Relaxed structures from a DFT study of a Ga dangling bond (backed by two As and one O) near the interface of Al2O3 on Ga-terminated GaAs(001)

They can include metastable forms and reference structures, such as a clean host or a free molecule. Learned potentials proposed many of the starting structures, and made any amorphous part.

A reaction's end (Al56As48Ga56H3O96, net moment 1 μB), relaxed in r2SCAN:
259
Lattice="11.3358 0 0 0 11.3358 0 -0.0466 0.1965 31.2178" pbc="T T T"
Ga 8.12 2.538 0.1
Ga 8.654 8.7 0.147
O 1.708 4.05 0.227
Ga 2.598 8.832 0.235
H 9.635 2.937 0.269
Ga 5.86 5.473 0.348
Ga 0.201 11.199 0.414
Ga 5.245 0.452 0.478
Ga 2.873 2.913 0.974
As 1.298 7.184 1.492
As 7.055 7.3 1.503
As 10.02 4.657 1.696
As 4.08 10.083 1.733
As 9.872 10.055 1.747
As 6.944 1.465 1.857
As 4.374 4.455 1.948
As 1.348 1.379 1.969
Ga 5.605 8.645 3.018
Ga 11.273 3.02 3.099
Ga 2.724 5.871 3.057
Ga 8.443 5.911 3.052
Ga 11.31 8.56 3.069
Ga 8.442 0.077 3.193
Ga 2.8 0.052 3.343
Ga 5.714 2.997 3.32
As 9.841 1.591 4.522
As 1.385 4.399 4.521
As 9.877 7.227 4.547
As 4.179 7.256 4.486
As 7.008 9.993 4.55
As 4.233 1.548 4.639
As 7.135 4.465 4.586
As 1.328 9.956 4.605
Ga 11.264 0.134 5.932
Ga 5.602 5.829 5.922
Ga 5.639 0.107 6.006
Ga 2.779 2.978 5.987
Ga 8.478 2.986 5.994
Ga 11.288 5.789 5.952
Ga 2.791 8.604 5.996
Ga 8.451 8.616 5.979
As 1.352 1.529 7.369
As 7.052 1.556 7.387
As 4.214 4.403 7.365
As 9.891 4.378 7.397
As 1.365 7.193 7.391
As 7.017 7.203 7.382
As 4.2 10.032 7.396
As 9.866 10.057 7.367
Ga 2.772 0.109 8.798
Ga 8.466 0.129 8.788
Ga 11.277 2.937 8.8
Ga 5.61 2.965 8.79
Ga 2.796 5.794 8.794
Ga 8.436 5.773 8.794
Ga 5.614 8.621 8.81
Ga 11.285 8.636 8.793
As 4.2 1.526 10.19
As 9.867 1.514 10.229
As 1.375 4.359 10.162
As 7.026 4.359 10.23
As 4.186 7.22 10.225
As 9.846 7.212 10.184
As 1.368 10.03 10.241
As 7.053 10.048 10.182
Ga 11.298 5.788 11.549
Ga 5.638 0.106 11.598
Ga 2.754 2.933 11.576
Ga 8.411 2.89 11.643
Ga 5.612 5.81 11.627
Ga 8.437 8.627 11.615
Ga 11.29 0.116 11.665
Ga 2.778 8.613 11.693
As 9.902 4.336 12.924
As 4.15 4.361 12.951
As 1.327 7.143 13.05
As 6.989 7.273 13.045
As 4.261 10.055 13.047
As 6.994 1.473 13.103
As 1.381 1.554 13.055
As 9.877 9.993 13.054
Ga 8.488 5.777 14.237
Ga 2.883 0.177 14.434
Ga 5.486 2.958 14.398
Ga 11.276 2.998 14.439
Ga 2.773 5.71 14.44
Ga 11.304 8.6 14.497
Ga 8.43 11.326 14.498
Ga 5.545 8.62 14.598
As 6.993 4.452 15.56
As 9.87 1.502 15.794
As 9.833 7.052 15.814
As 1.581 9.977 15.768
As 3.999 7.196 15.884
As 4.118 1.655 15.983
As 1.36 4.32 15.951
As 7.085 9.959 16.085
Ga 8.214 2.901 16.874
Ga 0.216 0.192 16.961
Ga 5.613 5.816 17.026
Ga 5.806 0.398 17.213
Ga 0.156 5.977 17.311
Ga 8.202 8.016 17.337
Ga 2.374 2.716 17.595
Ga 2.638 8.579 17.671
O 6.986 1.783 17.863
O 6.659 7.153 17.935
O 0.898 7.678 17.887
H 5.024 4.746 18.012
O 1.282 1.232 18.176
O 8.69 3.704 18.439
O 11.156 10.401 18.409
O 4.304 8.386 18.625
O 4.773 11.228 18.672
O 9.423 7.988 18.848
Al 11.097 8.694 18.8
O 11.242 5.084 18.911
O 2.819 3.882 18.985
O 2.309 9.973 19.203
Al 7.53 2.425 19.482
Al 5.807 7.608 19.523
Al 1.108 11.282 19.543
Al 10.018 3.869 19.659
Al 4.014 9.742 19.772
Al 5.195 0.783 20.095
O 6.374 3.768 20.064
Al 4.374 4.04 20.072
Al 1.374 4.745 20.11
O 4.903 6.047 20.199
O 6.908 0.746 20.292
O 9.124 2.293 20.28
O 0.331 3.16 20.321
O 1.869 6.592 20.267
O 7.329 6.895 20.385
O 6.062 9.296 20.404
Al 8.873 7.665 20.566
O -0.027 8.586 20.576
O 4.338 2.224 20.68
O 9.036 4.899 20.847
Al 7.222 5.185 20.794
O 10.888 11.265 20.755
O 1.845 0.876 20.985
Al 3.453 6.688 21.025
O 3.825 8.437 21.144
O 8.724 9.345 21.091
Al 7.32 10.482 21.171
O 4.27 11.007 21.168
Al 9.727 1.113 21.329
O 3.066 4.645 21.259
Al 0.563 7.061 21.399
Al 0.886 2.204 21.647
O 0.304 5.275 21.641
Al 10.388 9.787 21.575
Al 3.374 1.176 21.81
O 9.881 7.116 22.035
O 8.556 0.22 22.193
Al 5.005 9.265 22.236
Al 9.984 5.241 22.382
O 6.74 5.194 22.508
O 10.755 1.839 22.592
O 2.148 2.73 22.803
O 6.457 10.314 22.811
O 3.529 6.542 22.898
Al 2.956 4.476 23.018
O 1.041 7.662 23.011
O 6.02 7.855 23.014
O 6.656 2.103 23.233
O 9.006 3.84 23.296
Al 5.37 6.17 23.311
O 10.738 9.661 23.305
O 3.968 0.839 23.447
Al 7.216 3.783 23.492
O 4.606 4.356 23.602
O 3.71 9.391 23.591
Al 7.64 0.313 23.719
Al 10.637 7.595 23.816
Al 2.634 7.903 23.794
Al 9.828 2.439 23.979
O 10.627 5.8 24.014
Al 7.123 8.826 24.076
O 1.472 0.664 24.26
Al 5.325 1.607 24.253
Al 3.058 10.878 24.444
O 2.01 4.433 24.548
O 8.226 10.159 24.546
Al 0.364 10.64 24.454
Al 1.524 2.555 24.596
O 8.751 7.777 24.665
O 8.752 1.354 24.785
O 11.143 3.064 24.942
O 1.746 9.658 25.007
O 6.793 4.212 25.136
O 5.264 6.271 25.066
O 6.399 0.468 25.169
Al 4.985 4.435 25.388
Al 10.864 4.784 25.393
O 4.677 2.626 25.51
O 2.317 7.16 25.471
Al 9.455 9.351 25.492
O 10.998 8.131 25.566
O 6.09 8.927 25.608
O 10.588 10.732 25.796
O 3.964 11.373 25.922
Al 2.234 5.436 26.017
Al 1.312 8.433 26.227
O 2.024 2.305 26.348
O 9.378 5.112 26.314
Al 5.836 7.306 26.333
Al 7.787 1.102 26.364
Al 5.617 10.499 26.351
Al 8.943 7.057 26.493
Al 3.689 1.708 26.586
O 3.746 4.837 26.648
Al 7.588 4.531 26.7
O 0.614 5.212 26.738
O 7.316 6.468 26.806
O 7.91 2.745 26.957
O 8.849 8.869 27.08
Al 10.549 11.083 27.518
O 4.614 7.194 27.598
O 6.684 11.422 27.554
O 9.086 0.671 27.706
Al 0.848 2.256 27.748
O 6.042 4.479 27.811
O 2.051 8.964 27.77
O 4.77 9.805 27.819
O 0.763 0.492 27.886
O 10.657 3.123 27.96
O 9.91 6.88 28.006
Al 10.365 5.128 28.098
O 4.312 1.613 28.211
Al 8.99 2.552 28.349
Al 4.51 5.497 28.267
Al 3.716 8.486 28.385
O 10.972 9.699 28.506
O 8.616 4.444 28.703
Al 9.629 8.531 28.742
Al 4.722 11.241 28.79
Al 1.381 10.334 28.907
O 1.851 2.835 29.081
O 3.023 5.384 29.121
Al 7.598 11.375 29.159
Al 6.965 4.805 29.294
O 2.962 11.269 29.333
Al 3.101 1.705 29.528
O 0.072 5.323 29.592
O 8.055 1.752 29.693
O 8.375 9.794 29.685
Al 1.698 4.559 29.77
O 5.696 5.974 29.754
O 3.543 8.49 30.075
O 5.93 11.353 30.07
O 10.877 1.098 30.254
O 9.797 7.742 30.467
H 10.794 1.997 30.596
O 1.143 10.095 30.708
O 3.924 1.968 31.043
O 7.02 4.23 30.961
Ga 10.907 6.325 31.119

A reaction's end (Al56As48Ga56H3O96, net moment 1 μB), relaxed in r2SCAN:
259
Lattice="11.3358 0 0 0 11.3358 0 -0.0466 0.1965 31.2178" pbc="T T T"
Ga 8.617 8.676 0.149
Ga 8.216 2.743 0.237
O 1.53 3.859 0.155
Ga 2.617 8.753 0.244
Ga 5.799 5.493 0.312
Ga 0.153 11.099 0.362
Ga 5.246 0.467 0.487
Ga 2.788 2.847 0.978
As 9.732 4.375 1.479
As 1.251 7.123 1.478
As 7.021 7.271 1.503
As 4.079 10.06 1.719
As 6.962 1.469 1.848
As 9.834 10.002 1.77
As 4.3 4.427 1.891
As 1.278 1.302 1.97
Ga 11.164 2.992 3.012
Ga 8.419 5.806 2.982
Ga 5.58 8.614 3.017
Ga 2.678 5.829 3.058
Ga 11.283 8.502 3.068
Ga 8.409 0.049 3.206
Ga 5.664 2.973 3.284
Ga 2.77 11.333 3.331
As 9.812 1.56 4.519
As 1.309 4.341 4.468
As 9.831 7.141 4.499
As 4.141 7.221 4.473
As 6.974 9.957 4.548
As 4.194 1.516 4.613
As 7.081 4.434 4.564
As 1.294 9.909 4.598
Ga 11.233 0.097 5.921
Ga 2.723 2.942 5.948
Ga 11.25 5.739 5.929
Ga 5.564 5.798 5.912
Ga 8.424 8.554 5.943
Ga 5.604 0.079 5.994
Ga 8.431 2.954 5.974
Ga 2.758 8.565 5.99
As 4.166 4.364 7.338
As 9.833 10.008 7.341
As 1.32 1.495 7.357
As 7.017 1.524 7.377
As 9.85 4.342 7.384
As 1.328 7.15 7.374
As 6.986 7.168 7.37
As 4.167 10.002 7.386
Ga 2.745 0.083 8.79
Ga 8.44 0.091 8.767
Ga 5.573 2.939 8.773
Ga 11.245 2.907 8.786
Ga 8.408 5.745 8.785
Ga 2.765 5.762 8.78
Ga 5.589 8.596 8.798
Ga 11.258 8.603 8.778
As 4.174 1.501 10.185
As 9.84 1.483 10.215
As 1.346 4.332 10.155
As 6.995 4.332 10.217
As 4.161 7.193 10.212
As 9.821 7.185 10.178
As 1.341 10.002 10.23
As 7.028 10.022 10.175
Ga 11.278 5.768 11.546
Ga 5.619 0.087 11.593
Ga 2.733 2.915 11.571
Ga 8.389 2.868 11.63
Ga 5.591 5.791 11.62
Ga 8.418 8.606 11.61
Ga 11.27 0.095 11.656
Ga 2.759 8.592 11.682
As 4.131 4.345 12.949
As 9.88 4.317 12.919
As 1.312 7.126 13.047
As 6.97 7.255 13.044
As 4.242 10.035 13.043
As 1.363 1.535 13.051
As 6.977 1.457 13.098
As 9.86 9.976 13.05
Ga 8.474 5.764 14.238
Ga 2.873 0.166 14.431
Ga 5.475 2.948 14.396
Ga 11.261 2.986 14.435
Ga 2.762 5.699 14.442
Ga 11.295 8.591 14.494
Ga 8.418 11.315 14.494
Ga 5.533 8.608 14.599
As 6.982 4.441 15.567
As 9.859 1.49 15.794
As 9.825 7.045 15.815
As 1.574 9.969 15.77
As 1.346 4.314 15.95
As 3.992 7.181 15.896
As 4.111 1.647 15.983
As 7.076 9.954 16.086
Ga 8.214 2.897 16.88
Ga 0.216 0.194 16.963
Ga 5.616 5.812 17.042
Ga 5.806 0.401 17.218
Ga 0.156 5.983 17.311
Ga 8.205 8.02 17.34
Ga 2.374 2.723 17.595
Ga 2.647 8.58 17.675
O 6.985 1.786 17.878
O 6.666 7.151 17.944
O 0.9 7.684 17.891
H 5.034 4.738 18.035
O 1.283 1.239 18.176
O 8.703 3.703 18.441
O 11.161 10.413 18.418
O 4.319 8.403 18.633
O 4.785 11.233 18.685
Al 11.104 8.706 18.802
O 11.251 5.095 18.914
O 9.427 8.009 18.854
O 2.823 3.89 18.987
O 2.314 9.981 19.207
Al 7.544 2.436 19.492
Al 5.824 7.624 19.532
Al 1.117 11.294 19.544
Al 10.029 3.879 19.663
Al 4.016 9.755 19.78
Al 5.212 0.79 20.103
O 6.394 3.784 20.075
Al 4.395 4.05 20.061
Al 1.386 4.757 20.107
O 4.929 6.066 20.2
O 6.924 0.759 20.311
O 9.136 2.308 20.294
O 0.344 3.173 20.326
O 1.89 6.603 20.266
O 7.348 6.915 20.395
O 6.08 9.31 20.433
Al 8.887 7.692 20.577
O -0.013 8.602 20.578
O 4.357 2.236 20.679
Al 7.242 5.203 20.802
O 10.902 11.286 20.765
O 9.054 4.914 20.852
O 1.864 0.888 20.982
Al 3.476 6.694 21.024
O 8.744 9.372 21.111
O 3.837 8.447 21.154
Al 7.34 10.508 21.202
O 4.282 11.019 21.179
Al 9.742 1.132 21.345
O 3.1 4.663 21.256
Al 0.585 7.077 21.397
Al 0.904 2.213 21.646
O 0.323 5.293 21.641
Al 10.413 9.806 21.584
Al 3.39 1.197 21.818
O 9.899 7.137 22.042
O 8.574 0.252 22.225
Al 5.03 9.281 22.235
Al 10.006 5.262 22.386
O 6.772 5.215 22.521
O 10.777 1.856 22.604
O 2.185 2.742 22.787
O 6.476 10.333 22.838
O 3.561 6.548 22.9
Al 3.006 4.486 23.012
O 1.067 7.687 23.005
O 6.044 7.875 23.029
O 6.689 2.116 23.255
O 9.031 3.86 23.308
Al 5.403 6.188 23.321
O 10.762 9.689 23.317
O 4 0.862 23.454
Al 7.241 3.801 23.505
O 4.65 4.367 23.613
O 3.731 9.409 23.59
Al 7.673 0.359 23.761
Al 10.661 7.62 23.819
Al 2.666 7.918 23.774
Al 9.856 2.464 23.994
O 10.654 5.825 24.017
Al 7.144 8.868 24.079
O 1.499 0.685 24.239
Al 5.352 1.626 24.272
Al 3.091 10.896 24.446
O 2.064 4.438 24.541
Al 0.391 10.669 24.463
Al 1.558 2.57 24.577
O 8.257 10.194 24.557
O 8.781 7.811 24.673
O 8.779 1.405 24.844
O 11.186 3.099 24.926
O 1.773 9.701 25.025
O 5.296 6.282 25.077
O 6.437 0.509 25.21
O 6.826 4.208 25.158
Al 5.012 4.454 25.411
Al 10.882 4.808 25.397
O 4.695 2.65 25.523
O 2.352 7.192 25.451
Al 9.489 9.386 25.494
O 11.031 8.173 25.561
O 6.119 8.958 25.617
O 10.621 10.78 25.818
O 3.999 11.389 25.926
Al 2.268 5.47 25.987
Al 1.346 8.457 26.221
O 2.04 2.276 26.33
O 9.396 5.153 26.314
Al 5.857 7.335 26.337
Al 7.819 1.173 26.44
Al 5.664 10.532 26.369
Al 8.963 7.099 26.489
Al 3.714 1.718 26.592
Al 7.622 4.559 26.709
O 3.756 4.864 26.67
O 0.653 5.274 26.712
O 7.341 6.506 26.814
O 7.967 2.796 27.072
O 8.877 8.918 27.086
Al 10.538 11.084 27.546
O 4.615 7.219 27.584
O 6.697 11.485 27.603
Al 0.855 2.305 27.702
O 9.1 0.693 27.813
O 10.688 3.203 27.83
O 6.075 4.52 27.808
O 2.083 8.99 27.764
O 4.82 9.83 27.834
O 0.68 0.569 28.048
O 9.949 6.925 27.985
Al 10.41 5.181 28.074
O 4.339 1.647 28.215
Al 4.546 5.529 28.282
Al 3.752 8.523 28.386
Al 9.079 2.657 28.486
O 11 9.699 28.514
O 8.677 4.523 28.775
Al 9.642 8.547 28.757
Al 4.782 11.283 28.784
Al 1.407 10.327 28.922
O 1.874 2.855 29.027
O 3.13 5.34 29.24
Al 7.649 11.452 29.218
Al 6.994 4.86 29.292
O 2.984 11.276 29.294
Al 3.106 1.712 29.509
O 0.122 5.372 29.559
Al 1.724 4.566 29.75
O 5.748 6.061 29.724
O 8.399 9.832 29.709
O 8.163 1.813 29.843
O 3.569 8.456 30.072
O 5.96 11.401 30.089
O 10.449 2.696 30.474
O 9.758 7.717 30.464
H 10.67 1.741 30.623
O 1.184 10.027 30.704
H 11.244 3.189 30.804
O 6.921 4.218 30.925
O 3.884 1.946 31.051
Ga 10.822 6.252 31.135

A reaction's end (Al56As48Ga56H3O96, net moment 1 μB), relaxed in r2SCAN:
259
Lattice="11.3358 0 0 0 11.3358 0 -0.0466 0.1965 31.2178" pbc="T T T"
Ga 8.099 2.541 0.002
Ga 8.627 8.689 0.148
O 1.71 4.081 0.228
Ga 2.607 8.806 0.235
Ga 0.103 11.16 0.296
Ga 5.849 5.479 0.357
Ga 5.252 0.448 0.462
Ga 2.844 2.9 0.962
As 1.285 7.154 1.503
As 7.04 7.294 1.516
As 9.934 4.592 1.658
As 4.078 10.083 1.733
As 6.999 1.483 1.826
As 9.869 10.025 1.751
As 1.288 1.335 1.871
As 4.365 4.426 1.938
Ga 11.238 2.962 3.049
Ga 5.588 8.64 3.021
Ga 2.714 5.838 3.052
Ga 8.44 5.904 3.052
Ga 11.307 8.548 3.068
Ga 8.451 0.054 3.184
Ga 2.752 0.056 3.292
Ga 5.725 2.988 3.304
As 9.832 1.57 4.523
As 1.349 4.367 4.486
As 4.163 7.24 4.478
As 9.874 7.215 4.545
As 6.994 9.991 4.54
As 4.217 1.533 4.596
As 7.129 4.458 4.584
As 1.321 9.954 4.595
Ga 11.257 0.12 5.932
Ga 5.589 5.819 5.917
Ga 11.276 5.764 5.941
Ga 5.617 0.1 5.988
Ga 2.766 2.96 5.956
Ga 8.469 2.975 5.989
Ga 2.781 8.596 5.985
Ga 8.438 8.607 5.966
As 4.195 4.389 7.345
As 1.35 1.518 7.359
As 7.034 1.546 7.373
As 9.882 4.364 7.394
As 1.354 7.18 7.375
As 7.007 7.195 7.374
As 4.19 10.023 7.387
As 9.855 10.043 7.359
Ga 2.766 0.1 8.793
Ga 8.453 0.12 8.777
Ga 11.274 2.927 8.794
Ga 5.597 2.957 8.779
Ga 2.787 5.785 8.782
Ga 8.429 5.766 8.788
Ga 5.607 8.614 8.803
Ga 11.276 8.623 8.785
As 4.194 1.519 10.185
As 9.86 1.505 10.218
As 1.37 4.353 10.157
As 7.016 4.353 10.219
As 4.178 7.212 10.216
As 9.84 7.204 10.18
As 1.36 10.021 10.232
As 7.045 10.041 10.177
Ga 11.294 5.783 11.547
Ga 5.634 0.102 11.595
Ga 2.751 2.929 11.573
Ga 8.406 2.885 11.635
Ga 5.607 5.806 11.622
Ga 8.433 8.622 11.613
Ga 11.284 0.109 11.659
Ga 2.773 8.607 11.687
As 9.897 4.332 12.92
As 4.147 4.357 12.948
As 1.377 1.549 13.049
As 1.325 7.139 13.048
As 6.984 7.27 13.042
As 4.256 10.05 13.043
As 6.992 1.471 13.098
As 9.874 9.989 13.051
Ga 8.486 5.775 14.236
Ga 2.882 0.176 14.433
Ga 5.487 2.958 14.398
Ga 11.275 2.996 14.437
Ga 2.774 5.71 14.442
Ga 11.304 8.599 14.497
Ga 8.429 11.325 14.497
Ga 5.542 8.619 14.599
As 6.993 4.452 15.562
As 9.869 1.501 15.793
As 9.832 7.052 15.813
As 1.582 9.977 15.768
As 1.359 4.321 15.949
As 3.998 7.196 15.89
As 4.119 1.655 15.981
As 7.084 9.961 16.083
Ga 8.219 2.904 16.879
Ga 0.221 0.197 16.962
Ga 5.617 5.819 17.033
Ga 5.811 0.404 17.218
Ga 0.16 5.983 17.312
Ga 8.204 8.02 17.34
Ga 2.377 2.723 17.6
Ga 2.641 8.588 17.685
O 6.99 1.788 17.868
O 6.663 7.156 17.939
O 0.898 7.686 17.887
H 5.03 4.742 18.012
O 1.288 1.238 18.175
O 8.7 3.708 18.44
O 11.162 10.41 18.411
O 4.313 8.397 18.625
O 4.78 11.236 18.676
O 9.424 8.002 18.849
Al 11.098 8.704 18.8
O 11.25 5.087 18.908
O 2.826 3.89 18.988
O 2.316 9.979 19.204
Al 7.537 2.431 19.491
Al 5.815 7.615 19.531
Al 1.114 11.29 19.548
Al 10.026 3.873 19.663
Al 4.023 9.749 19.779
Al 5.202 0.789 20.1
O 6.385 3.779 20.07
Al 4.388 4.048 20.073
Al 1.382 4.753 20.111
O 4.915 6.053 20.195
O 6.915 0.756 20.299
O 9.133 2.299 20.283
O 0.341 3.167 20.325
O 1.885 6.599 20.263
O 7.337 6.902 20.392
O 6.071 9.306 20.411
Al 8.876 7.683 20.573
O -0.016 8.6 20.573
O 4.347 2.234 20.679
Al 7.234 5.191 20.809
O 10.892 11.28 20.758
O 9.046 4.904 20.85
O 1.854 0.883 20.985
Al 3.467 6.686 21.03
O 3.838 8.437 21.147
O 8.734 9.364 21.096
Al 7.328 10.499 21.191
O 4.273 11.016 21.171
Al 9.731 1.124 21.342
O 3.088 4.655 21.265
Al 0.577 7.073 21.393
O 0.313 5.289 21.629
Al 10.401 9.799 21.578
Al 0.894 2.208 21.651
Al 3.381 1.192 21.817
O 9.891 7.131 22.03
O 8.558 0.241 22.213
Al 5.018 9.267 22.241
Al 9.998 5.253 22.381
O 6.761 5.203 22.527
O 10.764 1.848 22.601
O 2.172 2.733 22.795
O 6.463 10.318 22.821
O 3.549 6.543 22.904
Al 2.992 4.478 23.025
O 1.058 7.68 23.001
O 6.03 7.861 23.022
O 6.677 2.12 23.25
O 9.027 3.852 23.306
Al 5.391 6.174 23.329
O 10.752 9.679 23.307
O 3.986 0.855 23.45
Al 7.239 3.798 23.525
O 4.636 4.358 23.626
O 3.717 9.4 23.586
Al 7.655 0.34 23.753
Al 10.648 7.612 23.809
Al 2.65 7.911 23.784
Al 9.841 2.45 23.996
O 10.656 5.819 23.999
Al 7.132 8.843 24.079
O 1.484 0.676 24.251
Al 5.342 1.622 24.266
Al 3.072 10.889 24.439
O 2.029 4.436 24.54
O 8.242 10.173 24.544
Al 0.375 10.655 24.461
Al 1.542 2.563 24.591
O 8.763 7.791 24.662
O 8.769 1.376 24.829
O 11.169 3.082 24.932
O 1.757 9.68 25.017
O 5.294 6.271 25.081
O 6.414 0.488 25.18
O 6.833 4.204 25.18
Al 5.024 4.438 25.425
Al 10.884 4.801 25.377
O 4.691 2.633 25.531
O 2.334 7.178 25.458
Al 9.468 9.367 25.491
O 11.01 8.155 25.553
O 6.099 8.936 25.609
O 10.602 10.755 25.811
O 3.971 11.38 25.916
Al 2.247 5.454 26
Al 1.319 8.441 26.219
O 2.027 2.292 26.35
O 9.4 5.156 26.28
Al 5.855 7.317 26.344
Al 5.628 10.512 26.348
Al 7.823 1.138 26.436
Al 8.953 7.07 26.481
Al 3.696 1.703 26.59
O 3.742 4.841 26.644
O 0.632 5.25 26.719
Al 7.637 4.527 26.76
O 7.331 6.494 26.835
O 7.966 2.757 27.059
O 8.855 8.89 27.075
Al 10.535 11.086 27.535
O 6.703 11.394 27.538
O 4.613 7.196 27.591
Al 0.832 2.298 27.726
O 9.103 0.676 27.81
O 6.012 4.504 27.811
O 2.038 8.96 27.775
O 4.742 9.804 27.799
O 10.66 3.188 27.881
O 0.7 0.544 27.995
Al 10.368 5.152 28.048
O 9.953 6.912 27.982
O 4.287 1.579 28.224
Al 4.482 5.502 28.257
Al 3.707 8.474 28.375
Al 9.029 2.598 28.543
O 10.967 9.696 28.512
O 8.564 4.576 28.616
Al 9.62 8.534 28.735
Al 4.646 11.197 28.812
Al 1.354 10.306 28.93
O 1.824 2.84 29.096
O 2.979 5.418 29.092
Al 7.529 11.336 29.158
Al 6.946 4.879 29.275
O 2.908 11.264 29.357
Al 3.073 1.701 29.53
O 0.028 5.294 29.604
O 7.79 1.708 29.667
O 8.347 9.77 29.691
Al 1.682 4.572 29.765
O 5.642 5.984 29.771
O 3.558 8.494 30.069
O 5.859 11.245 30.078
H 10.77 0.732 30.302
O 9.732 2.874 30.371
H 10.37 3.58 30.533
O 9.772 7.732 30.465
O 1.136 10.018 30.721
O 3.919 1.964 31.037
O 7.087 4.307 30.95
Ga 10.868 6.328 31.119
